Relaxed structures from a DFT study of the coincidence interface of NiAl(110) with Ru(0001)

They can include metastable forms and reference structures, such as a clean host or a free molecule. Learned potentials proposed many of the starting structures, and made any amorphous part.

A slab (Al32Ni32Ru60), relaxed in r2SCAN with the first 15 atoms held:
124
Lattice="0 8.0993 0 -11.4542 -4.0497 0 0 0 27.3963" pbc="T T F"
Ru -9.163 -2.704 21.396
Ru -6.873 -1.354 21.396
Ru -9.163 -0.004 21.396
Ru -4.582 -0.004 21.396
Ru -6.873 1.346 21.396
Ru -2.291 1.346 21.396
Ru -9.163 2.696 21.396
Ru -4.582 2.696 21.396
Ru 0 2.696 21.396
Ru -6.873 4.046 21.396
Ru -2.291 4.046 21.396
Ru -4.582 5.396 21.396
Ru 0 5.396 21.396
Ru -2.291 6.745 21.396
Ru 0 8.095 21.396
Al -10.087 -1.354 6.67
Al -7.214 -1.354 6.674
Al -4.358 -1.354 6.661
Al -10.08 2.696 6.67
Al -7.23 2.696 6.675
Al -4.351 2.696 6.667
Al -1.49 2.696 6.653
Al -1.489 6.745 6.672
Ni -8.656 0.668 6.863
Ni -5.786 0.674 6.857
Ni -2.919 0.67 6.852
Ni -0.061 0.669 6.857
Ni -8.656 4.724 6.863
Ni -5.786 4.717 6.857
Ni -2.919 4.721 6.852
Ni -0.061 4.722 6.857
Al -10.09 -3.381 8.777
Ni -8.656 -1.354 8.78
Ni -5.77 -1.354 8.804
Al -10.09 0.673 8.777
Al -7.219 0.671 8.77
Al -4.348 0.671 8.768
Al -1.491 0.669 8.776
Ni -8.666 2.696 8.818
Ni -5.788 2.696 8.773
Ni -2.901 2.696 8.782
Ni -0.079 2.696 8.785
Al -7.219 4.72 8.77
Al -4.348 4.721 8.768
Al -1.491 4.723 8.776
Ni -2.931 6.745 8.785
Ni -0.053 6.745 8.798
Al -4.339 2.696 10.734
Al -10.097 -1.354 10.75
Al -7.216 -1.354 10.771
Al -4.335 -1.354 10.834
Ni -8.659 0.695 10.802
Ni -5.777 0.652 10.798
Ni -2.919 0.681 10.825
Ni -0.067 0.681 10.83
Al -7.206 2.696 10.788
Al -1.492 2.696 10.835
Ni -8.659 4.697 10.802
Ni -5.777 4.74 10.798
Ni -2.919 4.711 10.825
Ni -0.067 4.71 10.83
Al -1.498 6.745 10.751
Al -10.113 2.696 10.857
Ni -8.677 -1.354 12.64
Ni -5.704 2.696 12.661
Ni -11.275 -1.354 12.844
Ni -5.901 -1.354 12.819
Ni -8.543 2.696 12.818
Ni -3.162 2.696 12.832
Ni -2.753 6.745 12.791
Ni -0.299 6.745 12.812
Al -10.048 -3.515 12.872
Al -4.395 0.521 12.864
Al -7.217 0.692 12.872
Al -10.048 0.808 12.872
Al -1.493 0.894 12.858
Al -1.493 4.498 12.858
Al -7.217 4.7 12.872
Al -4.395 4.871 12.864
Ru -3.898 -1.354 15.021
Ru -10.652 2.696 15.033
Ru -1.543 2.696 14.968
Ru -10.747 -2.673 15.09
Ru -8.405 -1.354 15.068
Ru -1.544 -0.086 15.076
Ru -10.747 -0.035 15.09
Ru -6.109 -0.022 15.075
Ru -8.444 1.344 15.073
Ru -3.806 1.413 15.082
Ru -6.181 2.696 15.05
Ru -8.444 4.048 15.073
Ru -3.806 3.978 15.082
Ru -6.109 5.414 15.075
Ru -1.544 5.478 15.076
Ru -9.176 -2.692 17.163
Ru -6.881 -1.354 17.178
Ru -9.176 -0.016 17.163
Ru -4.582 -0.003 17.18
Ru -2.288 1.346 17.166
Ru -6.883 1.352 17.174
Ru -9.161 2.696 17.21
Ru -4.613 2.696 17.169
Ru -0.018 2.696 17.228
Ru -6.883 4.04 17.174
Ru -2.288 4.046 17.166
Ru -4.582 5.395 17.18
Ru -0.007 5.403 17.161
Ru -2.323 6.745 17.209
Ru -0.007 8.088 17.161
Ru -10.703 -2.708 19.323
Ru -8.412 -1.354 19.329
Ru -3.835 -1.354 19.328
Ru -10.703 0 19.323
Ru -6.123 -0.002 19.313
Ru -1.541 -0.003 19.323
Ru -8.413 1.34 19.317
Ru -3.832 1.349 19.316
Ru -10.704 2.696 19.317
Ru -6.123 2.696 19.332
Ru -1.546 2.696 19.319
Ru -3.832 4.042 19.316
Ru -8.413 4.052 19.317
Ru -6.123 5.394 19.313
Ru -1.541 5.395 19.323

A slab (Al32Ni32Ru60), relaxed in r2SCAN with the first 15 atoms held:
124
Lattice="0 8.0993 0 -11.4542 -4.0497 0 0 0 27.3963" pbc="T T F"
Ru -9.163 -2.7 21.396
Ru -6.873 -1.35 21.396
Ru -9.163 0 21.396
Ru -4.582 0 21.396
Ru 0 0 21.396
Ru -6.873 1.35 21.396
Ru -2.291 1.35 21.396
Ru -9.163 2.7 21.396
Ru -4.582 2.7 21.396
Ru 0 2.7 21.396
Ru -6.873 4.05 21.396
Ru -2.291 4.05 21.396
Ru -4.582 5.4 21.396
Ru 0 5.4 21.396
Ru -2.291 6.75 21.396
Al -9.971 -1.35 6.67
Al -7.097 -1.35 6.672
Al -4.24 -1.35 6.657
Al -9.961 2.7 6.672
Al -7.113 2.7 6.673
Al -4.236 2.7 6.667
Al -1.372 2.7 6.655
Al -1.372 6.75 6.672
Ni -2.803 0.675 6.85
Ni -2.803 4.725 6.85
Ni -11.398 -3.377 6.856
Ni -11.398 0.677 6.856
Ni -8.538 0.672 6.861
Ni -5.669 0.678 6.853
Ni -8.538 4.728 6.861
Ni -5.669 4.722 6.853
Al -9.973 -3.377 8.776
Ni -11.417 -1.35 8.79
Ni -8.538 -1.35 8.778
Ni -5.65 -1.35 8.796
Al -9.973 0.677 8.776
Al -7.1 0.676 8.768
Al -4.232 0.676 8.768
Al -1.377 0.673 8.774
Ni -11.392 2.7 8.795
Ni -8.544 2.7 8.822
Ni -5.673 2.7 8.776
Ni -2.788 2.7 8.782
Al -7.1 4.724 8.768
Al -4.232 4.724 8.768
Al -1.377 4.727 8.774
Ni -2.818 6.75 8.782
Al -4.226 2.7 10.735
Al -1.386 6.75 10.746
Ni -11.408 -3.36 10.824
Al -9.978 -1.35 10.755
Al -7.093 -1.35 10.758
Al -4.221 -1.35 10.834
Ni -11.408 0.661 10.824
Ni -8.538 0.699 10.797
Ni -5.66 0.657 10.803
Ni -2.805 0.681 10.826
Al -7.084 2.7 10.803
Al -1.383 2.7 10.836
Ni -8.538 4.701 10.797
Ni -5.66 4.743 10.803
Ni -2.805 4.719 10.826
Al -9.997 2.7 10.851
Ni -8.535 -1.35 12.626
Ni -5.564 2.7 12.693
Ni -11.175 -1.35 12.843
Ni -5.82 -1.35 12.824
Ni -8.472 2.7 12.813
Ni -3.055 2.7 12.83
Ni -2.614 6.75 12.804
Ni -0.151 6.75 12.785
Al -9.93 -3.477 12.871
Al -4.274 0.5 12.86
Al -7.114 0.724 12.871
Al -9.93 0.778 12.871
Al -1.368 0.892 12.857
Al -1.368 4.508 12.857
Al -7.114 4.676 12.871
Al -4.274 4.9 12.86
Ru -3.888 -1.35 15.004
Ru -1.527 2.7 14.97
Ru -10.75 -2.68 15.086
Ru -8.418 -1.35 15.062
Ru -1.553 -0.075 15.076
Ru -10.75 -0.019 15.086
Ru -6.102 -0.027 15.076
Ru -8.435 1.349 15.071
Ru -3.81 1.426 15.08
Ru -10.651 2.7 15.05
Ru -6.191 2.7 15.05
Ru -3.81 3.974 15.08
Ru -8.435 4.051 15.071
Ru -6.102 5.427 15.076
Ru -1.553 5.475 15.076
Ru -9.177 -2.687 17.163
Ru -6.887 -1.35 17.169
Ru -9.177 -0.012 17.163
Ru -4.581 0.001 17.178
Ru -6.881 1.353 17.177
Ru -2.29 1.35 17.161
Ru -9.16 2.7 17.207
Ru -4.616 2.7 17.175
Ru -0.014 2.7 17.222
Ru -6.881 4.047 17.177
Ru -2.29 4.05 17.161
Ru -4.581 5.399 17.178
Ru -0.007 5.409 17.161
Ru -2.321 6.75 17.217
Ru -0.007 8.09 17.161
Ru -10.703 -2.703 19.321
Ru -8.412 -1.35 19.33
Ru -3.836 -1.35 19.327
Ru -10.703 0.004 19.321
Ru -6.123 0 19.313
Ru -1.54 0.002 19.323
Ru -8.413 1.344 19.316
Ru -3.832 1.353 19.317
Ru -10.704 2.7 19.32
Ru -6.124 2.7 19.331
Ru -1.545 2.7 19.315
Ru -3.832 4.047 19.317
Ru -8.413 4.056 19.316
Ru -6.123 5.4 19.313
Ru -1.54 5.398 19.323

A periodic cell (Al56Ni56Ru60), relaxed in r2SCAN with the first 31 atoms held:
172
Lattice="0 8.0993 0 -11.4542 -4.0497 0 -1.27 0 22.9982" pbc="T T T"
Al -10.159 -2.162 1.029
Al -7.332 -2.044 1.031
Ni -11.38 0 1.048
Al -4.507 1.871 1.036
Al -7.332 2.043 1.031
Al -10.159 2.161 1.029
Al -1.604 2.251 1.041
Al -1.604 5.848 1.041
Al -4.507 6.228 1.036
Ni -6.017 0 1.081
Ni -2.848 0 1.101
Ni -0.399 0 1.096
Ni -8.658 4.05 1.078
Ni -3.28 4.05 1.066
Ni -5.821 4.05 1.236
Ni -8.792 0 1.257
Ru -9.828 -2.694 21.826
Ru -12.131 -1.324 21.805
Ru -7.493 -1.333 21.825
Ru -9.79 0 21.819
Ru -12.131 1.324 21.805
Ru -7.493 1.333 21.825
Ru -2.93 1.271 21.817
Ru -9.828 2.694 21.826
Ru -5.188 2.766 21.815
Ru -7.566 4.05 21.841
Ru -5.188 5.333 21.815
Ru -2.93 6.828 21.817
Ru -5.289 0 21.892
Ru -12.036 4.05 21.865
Ru -2.924 4.05 21.943
Ni -8.771 -2.048 3.088
Ni -5.891 -2.007 3.091
Al -7.33 0 3.132
Al -4.448 0 3.071
Ni -8.771 2.048 3.088
Ni -5.891 2.007 3.091
Ni -3.033 2.034 3.06
Ni -0.18 2.035 3.058
Al -10.224 4.05 3.053
Al -7.321 4.05 3.114
Al -1.605 4.05 3.071
Ni -3.033 6.065 3.06
Ni -0.18 6.064 3.058
Al -10.209 0 3.154
Al -1.611 0 3.156
Al -4.453 4.05 3.167
Al -10.203 -2.029 5.119
Al -7.332 -2.025 5.127
Ni -11.643 0 5.136
Ni -8.766 0 5.144
Ni -5.888 0 5.119
Ni -3.044 0 5.138
Al -10.203 2.028 5.119
Al -7.332 2.025 5.127
Al -4.463 2.021 5.125
Al -1.607 2.026 5.117
Ni -11.625 4.05 5.129
Ni -8.775 4.05 5.103
Ni -5.9 4.05 5.145
Ni -3.023 4.05 5.139
Al -4.463 6.078 5.125
Al -1.607 6.073 5.117
Al -10.194 4.05 7.147
Ni -11.63 -2.026 7.153
Ni -8.767 -2.019 7.152
Al -10.203 0 7.154
Al -7.322 0 7.158
Al -4.476 0 7.161
Al -1.606 0 7.154
Ni -11.63 2.026 7.153
Ni -8.767 2.019 7.152
Ni -5.901 2.031 7.158
Ni -3.037 2.022 7.158
Al -7.345 4.05 7.151
Al -4.463 4.05 7.158
Al -1.607 4.05 7.157
Ni -5.901 6.068 7.158
Ni -3.037 6.077 7.158
Al -10.203 -2.028 9.187
Al -7.338 -2.023 9.183
Ni -11.641 0 9.174
Ni -8.765 0 9.169
Ni -5.899 0 9.211
Ni -3.041 0 9.177
Al -10.203 2.028 9.187
Al -7.338 2.022 9.183
Al -4.465 2.021 9.19
Al -1.604 2.026 9.192
Ni -11.62 4.05 9.168
Ni -8.783 4.05 9.181
Ni -5.902 4.05 9.166
Ni -3.025 4.05 9.184
Al -4.465 6.078 9.19
Al -1.604 6.073 9.192
Al -10.209 0 11.145
Al -1.596 0 11.15
Ni -8.778 -2.041 11.229
Al -7.356 0 11.218
Al -4.443 0 11.246
Ni -8.778 2.041 11.229
Ni -5.902 2.002 11.217
Ni -3.029 2.041 11.244
Al -10.216 4.05 11.238
Al -7.347 4.05 11.161
Al -4.463 4.05 11.166
Al -1.599 4.05 11.244
Ni -5.902 6.098 11.217
Ni -3.029 6.058 11.244
Ni -11.632 -2.021 11.253
Ni -11.632 2.021 11.253
Ni -5.912 4.05 13.038
Ni -8.887 0 13.122
Ni -11.38 0 13.239
Ni -5.942 0 13.225
Ni -2.859 0 13.173
Ni -11.85 4.05 13.229
Ni -8.6 4.05 13.238
Al -10.169 -2.214 13.27
Al -7.317 -1.962 13.28
Al -4.505 1.934 13.28
Al -7.317 1.962 13.28
Al -10.169 2.214 13.27
Al -1.623 2.24 13.271
Ni -3.258 4.05 13.258
Al -1.623 5.859 13.271
Al -4.505 6.165 13.28
Ru -10.494 4.05 15.391
Ru -1.409 4.05 15.376
Ru -5.95 -1.353 15.481
Ru -10.569 -1.273 15.492
Ru -8.183 0 15.46
Ru -3.728 0 15.471
Ru -10.569 1.273 15.492
Ru -1.368 1.283 15.495
Ru -5.95 1.353 15.481
Ru -8.281 2.731 15.487
Ru -3.632 2.71 15.496
Ru -5.954 4.05 15.486
Ru -8.281 5.368 15.487
Ru -3.632 5.389 15.496
Ru -1.368 6.816 15.495
Ru -9.803 -2.694 17.592
Ru -12.093 -1.35 17.572
Ru -7.501 -1.353 17.597
Ru -9.764 0 17.582
Ru -5.232 0 17.607
Ru -2.921 1.339 17.578
Ru -12.093 1.35 17.572
Ru -7.501 1.352 17.597
Ru -9.803 2.694 17.592
Ru -5.204 2.711 17.585
Ru -12.063 4.05 17.633
Ru -7.502 4.05 17.571
Ru -2.925 4.05 17.629
Ru -5.204 5.388 17.585
Ru -2.921 6.76 17.578
Ru -5.965 -1.358 19.713
Ru -10.56 -1.337 19.725
Ru -8.255 0 19.728
Ru -3.708 0 19.69
Ru -10.56 1.337 19.725
Ru -1.388 1.342 19.734
Ru -5.965 1.357 19.713
Ru -8.268 2.703 19.716
Ru -3.67 2.697 19.729
Ru -10.535 4.05 19.696
Ru -5.995 4.05 19.737
Ru -1.393 4.05 19.668
Ru -8.268 5.396 19.716
Ru -3.67 5.402 19.729
Ru -1.388 6.757 19.734

A slab (Al56Ni56Ru60), relaxed in r2SCAN with the first 31 atoms held:
172
Lattice="0 8.0993 0 -11.4542 -4.0497 0 0 0 33.9023" pbc="T T F"
Ru -9.828 -2.691 12.949
Ru -7.493 -1.33 12.948
Ru -9.79 0.003 12.942
Ru -7.493 1.336 12.948
Ru -2.93 1.274 12.941
Ru -9.828 2.697 12.949
Ru -0.677 2.729 12.929
Ru -5.188 2.769 12.939
Ru -5.188 5.337 12.939
Ru -0.677 5.377 12.929
Ru -2.93 6.832 12.941
Ru -5.289 0.003 13.016
Ru -0.582 0.003 12.988
Ru -7.566 4.053 12.964
Ru -2.924 4.053 13.066
Al -11.429 -2.158 15.151
Al -8.602 -2.04 15.153
Al -5.777 -1.868 15.158
Ni -7.287 0.003 15.203
Ni -4.118 0.003 15.223
Ni -1.669 0.003 15.217
Al -5.777 1.874 15.158
Al -8.602 2.047 15.153
Al -11.429 2.165 15.151
Al -2.874 2.255 15.163
Ni -9.928 4.053 15.2
Ni -4.55 4.053 15.188
Ni -1.196 4.053 15.17
Al -2.874 5.851 15.163
Ni -10.062 0.003 15.379
Ni -7.091 4.053 15.357
Ru -8.255 -2.699 6.624
Ru -5.964 -1.351 6.626
Ru -10.546 -1.343 6.624
Ru -8.251 0.003 6.624
Ru -3.68 0.003 6.627
Ru -10.546 1.35 6.624
Ru -5.964 1.357 6.626
Ru -1.384 1.355 6.628
Ru -8.255 2.705 6.624
Ru -3.674 2.697 6.627
Ru -10.54 4.053 6.617
Ru -5.966 4.053 6.631
Ru -1.387 4.053 6.621
Ru -3.674 5.408 6.627
Ru -1.384 6.751 6.628
Ru -9.796 -2.692 8.702
Ru -7.506 -1.348 8.709
Ru -9.793 0.003 8.69
Ru -5.221 0.003 8.694
Ru -0.631 0.003 8.702
Ru -7.506 1.355 8.709
Ru -2.924 1.353 8.7
Ru -9.796 2.698 8.702
Ru -5.215 2.706 8.708
Ru -0.633 2.7 8.697
Ru -7.507 4.053 8.689
Ru -2.928 4.053 8.702
Ru -5.215 5.4 8.708
Ru -0.633 5.406 8.697
Ru -2.924 6.752 8.7
Ru -8.267 -2.701 10.847
Ru -5.966 -1.348 10.843
Ru -8.262 0.003 10.845
Ru -3.707 0.003 10.814
Ru -5.966 1.354 10.843
Ru -8.267 2.707 10.847
Ru -10.544 4.053 10.813
Ru -1.4 4.053 10.794
Ru -10.56 -1.336 10.855
Ru -10.56 1.343 10.855
Ru -1.39 1.345 10.858
Ru -3.671 2.703 10.855
Ru -5.995 4.053 10.854
Ru -3.671 5.403 10.855
Ru -1.39 6.761 10.858
Ni -10.041 -2.045 17.213
Ni -7.16 -2.002 17.214
Al -5.716 0.003 17.19
Al -0.038 0.003 17.174
Ni -7.16 2.009 17.214
Ni -4.301 2.037 17.185
Ni -1.449 2.038 17.182
Ni -10.041 2.051 17.213
Al -8.59 4.053 17.235
Al -2.873 4.053 17.192
Ni -4.301 6.068 17.185
Ni -1.449 6.068 17.182
Al -8.6 0.003 17.252
Al -2.88 0.003 17.275
Al -5.722 4.053 17.288
Al -0.025 4.053 17.274
Al -8.601 -2.022 19.248
Al -5.731 -2.019 19.247
Ni -7.156 0.003 19.234
Ni -1.438 0.003 19.244
Al -8.601 2.028 19.248
Al -5.731 2.026 19.247
Al -2.874 2.029 19.241
Al -0.017 2.024 19.242
Ni -10.044 4.053 19.223
Al -2.874 6.076 19.241
Al -0.017 6.081 19.242
Ni -10.037 0.003 19.26
Ni -4.311 0.003 19.254
Ni -7.169 4.053 19.264
Ni -4.289 4.053 19.257
Ni -1.456 4.053 19.255
Ni -10.035 -2.019 21.273
Ni -7.17 -2.025 21.276
Al -8.597 0.003 21.274
Al -5.74 0.003 21.278
Al -2.873 0.003 21.274
Al -0.008 0.003 21.272
Ni -10.035 2.025 21.273
Ni -7.17 2.031 21.276
Ni -4.303 2.027 21.279
Ni -1.442 2.026 21.276
Al -8.609 4.053 21.273
Al -5.734 4.053 21.279
Al -2.872 4.053 21.284
Al -0.014 4.053 21.278
Ni -4.303 6.078 21.279
Ni -1.442 6.079 21.276
Al -8.602 -2.021 23.295
Al -5.738 -2.022 23.297
Ni -10.033 0.003 23.317
Ni -7.17 0.003 23.315
Ni -4.306 0.003 23.315
Ni -1.44 0.003 23.313
Al -8.602 2.028 23.295
Al -5.738 2.028 23.297
Al -2.873 2.027 23.299
Al -0.01 2.027 23.296
Ni -10.033 4.053 23.314
Ni -7.172 4.053 23.316
Ni -4.305 4.053 23.319
Ni -1.441 4.053 23.32
Al -2.873 6.078 23.299
Al -0.01 6.078 23.296
Ni -10.032 -2.021 25.308
Ni -7.17 -2.023 25.307
Al -8.601 0.003 25.336
Al -5.739 0.003 25.336
Al -2.873 0.003 25.335
Al -0.01 0.003 25.336
Ni -10.032 2.027 25.308
Ni -7.17 2.029 25.307
Ni -4.306 2.028 25.308
Ni -1.441 2.028 25.308
Al -8.602 4.053 25.336
Al -5.738 4.053 25.336
Al -2.874 4.053 25.339
Al -0.01 4.053 25.338
Ni -4.306 6.078 25.308
Ni -1.441 6.078 25.308
Ni -10.031 0.003 27.248
Ni -7.17 0.003 27.247
Ni -4.306 0.003 27.245
Ni -1.441 0.003 27.246
Ni -10.033 4.053 27.246
Ni -7.169 4.053 27.247
Ni -4.307 4.053 27.248
Ni -1.442 4.053 27.249
Al -8.601 -2.022 27.436
Al -5.738 -2.021 27.435
Al -8.601 2.028 27.436
Al -5.738 2.028 27.435
Al -2.874 2.028 27.435
Al -0.01 2.028 27.436
Al -2.874 6.078 27.435
Al -0.01 6.078 27.436

A slab (Al56Ni56Ru60), relaxed in r2SCAN with the first 31 atoms held:
172
Lattice="0 8.0993 0 -11.4542 -4.0497 0 0 0 34.2134" pbc="T T F"
Ru -9.828 -2.695 15.288
Ru -7.493 -1.334 15.287
Ru -9.79 -0.001 15.281
Ru -0.582 -0.001 15.327
Ru -7.493 1.332 15.287
Ru -2.93 1.27 15.28
Ru -9.828 2.693 15.288
Ru -0.677 2.725 15.268
Ru -5.188 2.765 15.277
Ru -7.566 4.049 15.303
Ru -5.188 5.333 15.277
Ru -0.677 5.372 15.268
Ru -2.93 6.827 15.28
Ru -5.289 -0.001 15.354
Ru -2.924 4.049 15.405
Al -11.429 -2.163 17.49
Al -8.602 -2.044 17.491
Al -5.777 -1.872 17.497
Ni -7.287 -0.001 17.541
Al -5.777 1.87 17.497
Al -8.602 2.042 17.491
Al -11.429 2.161 17.49
Al -2.874 2.25 17.502
Ni -9.928 4.049 17.539
Ni -4.55 4.049 17.526
Ni -1.196 4.049 17.509
Al -2.874 5.847 17.502
Ni -4.118 -0.001 17.562
Ni -1.669 -0.001 17.556
Ni -10.062 -0.001 17.718
Ni -7.091 4.049 17.696
Ni -8.667 -0.001 6.599
Ni -5.724 4.049 6.581
Al -10.012 -2.262 6.68
Al -7.172 -2.002 6.675
Al -4.33 1.815 6.686
Al -7.172 2 6.675
Al -10.012 2.26 6.68
Al -1.449 2.366 6.683
Al -1.449 5.731 6.683
Al -4.33 6.283 6.686
Ni -11.066 -0.001 6.82
Ni -5.9 -0.001 6.849
Ni -2.615 -0.001 6.758
Ni -0.28 -0.001 6.799
Ni -8.403 4.049 6.847
Ni -3.284 4.049 6.857
Ru -10.454 4.049 8.849
Ru -1.386 4.049 8.79
Ru -8.204 -0.001 8.92
Ru -3.74 -0.001 8.876
Ru -1.379 1.278 8.942
Ru -5.973 4.049 8.941
Ru -1.379 6.82 8.942
Ru -8.263 -2.707 8.971
Ru -5.944 -1.365 8.971
Ru -10.568 -1.294 8.962
Ru -10.568 1.292 8.962
Ru -5.944 1.363 8.971
Ru -8.263 2.704 8.971
Ru -3.649 2.717 8.97
Ru -3.649 5.38 8.97
Ru -9.774 -0.001 11.04
Ru -2.919 1.34 11.034
Ru -0.64 2.692 11.031
Ru -7.506 4.049 11.045
Ru -0.64 5.405 11.031
Ru -2.919 6.757 11.034
Ru -9.798 -2.691 11.063
Ru -7.498 -1.349 11.067
Ru -5.227 -0.001 11.078
Ru -0.608 -0.001 11.078
Ru -7.498 1.347 11.067
Ru -9.798 2.689 11.063
Ru -5.204 2.709 11.055
Ru -2.916 4.049 11.092
Ru -5.204 5.388 11.055
Ru -3.705 -0.001 13.147
Ru -1.391 4.049 13.129
Ru -8.268 -2.703 13.186
Ru -5.964 -1.358 13.183
Ru -10.562 -1.338 13.192
Ru -8.258 -0.001 13.196
Ru -10.562 1.336 13.192
Ru -1.388 1.339 13.198
Ru -5.964 1.356 13.183
Ru -8.268 2.701 13.186
Ru -3.667 2.698 13.194
Ru -10.539 4.049 13.158
Ru -5.996 4.049 13.199
Ru -3.667 5.4 13.194
Ru -1.388 6.759 13.198
Ni -10.04 -2.049 19.546
Ni -7.161 -2.007 19.547
Al -5.717 -0.001 19.531
Al -0.038 -0.001 19.514
Ni -10.04 2.047 19.546
Ni -7.161 2.005 19.547
Ni -4.302 2.033 19.518
Ni -1.449 2.034 19.516
Al -2.875 4.049 19.534
Ni -4.302 6.064 19.518
Ni -1.449 6.063 19.516
Al -8.6 -0.001 19.593
Al -2.88 -0.001 19.616
Al -8.59 4.049 19.575
Al -5.723 4.049 19.628
Al -0.025 4.049 19.615
Al -8.601 -2.026 21.587
Al -5.731 -2.023 21.586
Ni -10.037 -0.001 21.603
Ni -7.157 -0.001 21.575
Ni -4.311 -0.001 21.595
Ni -1.438 -0.001 21.586
Al -8.601 2.024 21.587
Al -5.731 2.021 21.586
Al -2.874 2.026 21.58
Al -0.017 2.02 21.581
Ni -10.044 4.049 21.561
Ni -7.169 4.049 21.607
Ni -4.29 4.049 21.6
Ni -1.456 4.049 21.595
Al -2.874 6.072 21.58
Al -0.017 6.078 21.581
Ni -10.035 -2.022 23.628
Ni -7.17 -2.029 23.63
Al -8.596 -0.001 23.608
Al -5.74 -0.001 23.611
Al -2.873 -0.001 23.608
Al -0.008 -0.001 23.605
Ni -10.035 2.02 23.628
Ni -7.17 2.027 23.63
Ni -4.304 2.023 23.633
Ni -1.442 2.022 23.63
Al -8.61 4.049 23.606
Al -5.734 4.049 23.614
Al -2.872 4.049 23.618
Al -0.014 4.049 23.612
Ni -4.304 6.074 23.633
Ni -1.442 6.075 23.63
Al -8.602 -2.026 25.647
Al -5.738 -2.026 25.649
Ni -10.033 -0.001 25.625
Ni -7.17 -0.001 25.622
Ni -4.306 -0.001 25.622
Ni -1.44 -0.001 25.621
Al -8.602 2.024 25.647
Al -5.738 2.024 25.649
Al -0.01 2.023 25.648
Ni -10.033 4.049 25.62
Ni -7.172 4.049 25.623
Ni -4.305 4.049 25.626
Ni -1.441 4.049 25.627
Al -0.01 6.074 25.648
Al -2.873 2.023 25.65
Al -2.873 6.074 25.65
Ni -10.033 -2.025 27.559
Ni -7.17 -2.026 27.559
Ni -10.033 2.023 27.559
Ni -7.17 2.024 27.559
Ni -4.306 2.024 27.56
Ni -1.442 2.024 27.56
Ni -4.306 6.074 27.56
Ni -1.442 6.074 27.56
Al -8.599 -0.001 27.749
Al -5.739 -0.001 27.749
Al -2.874 -0.001 27.748
Al -0.009 -0.001 27.748
Al -8.604 4.049 27.748
Al -5.738 4.049 27.749
Al -2.874 4.049 27.751
Al -0.01 4.049 27.75
